Relaxed crystal structures

Cs2LiAsO4 (Cmc21), relaxed in PBE:
{"group": "Cmc2_1", "cell": {"a": 6.044, "b": 12.595, "c": 8.307}, "sites": [["Cs", "4a", 0, 0.0695, 0], ["Cs", "4a", 0, 0.3954, 0.1406], ["Li", "4a", 0, 0.2072, 0.4144], ["As", "4a", 0, 0.3016, 0.6997], ["O", "4a", 0, 0.1672, 0.6574], ["O", "4a", 0, 0.3605, 0.5121], ["O", "8b", 0.2324, 0.3384, 0.8044]]}

Cs2SO4 (P-3m1), relaxed in PBE:
{"group": "P-3m1", "cell": {"a": 6.435, "c": 8.791}, "sites": [["Cs", "1a", 0, 0, 0], ["Cs", "1b", 0, 0, 0.5], ["Cs", "2d", "1/3", "2/3", 0.7811], ["S", "2d", "1/3", "2/3", 0.2788], ["O", "2d", "1/3", "2/3", 0.4481], ["O", "6i", 0.2062, 0.7938, 0.2202]]}

CsLiWO4 (I-4), relaxed in PBE:
{"group": "I-4", "cell": {"a": 6.072, "c": 8.665}, "sites": [["W", "2a", 0, 0, 0], ["Li", "2c", 0, 0.5, 0.25], ["Cs", "2d", 0, 0.5, 0.75], ["O", "8g", 0.0556, 0.2351, 0.1189]]}

CsLiWO4 (P63), relaxed in PBE:
{"group": "P6_3", "cell": {"a": 5.807, "c": 9.837}, "sites": [["Cs", "2a", 0, 0, 0.99], ["W", "2b", "1/3", "2/3", 0.2138], ["Li", "2b", "1/3", "2/3", 0.8299], ["O", "2b", "1/3", "2/3", 0.0315], ["O", "6c", 0.3804, 0.401, 0.273]]}
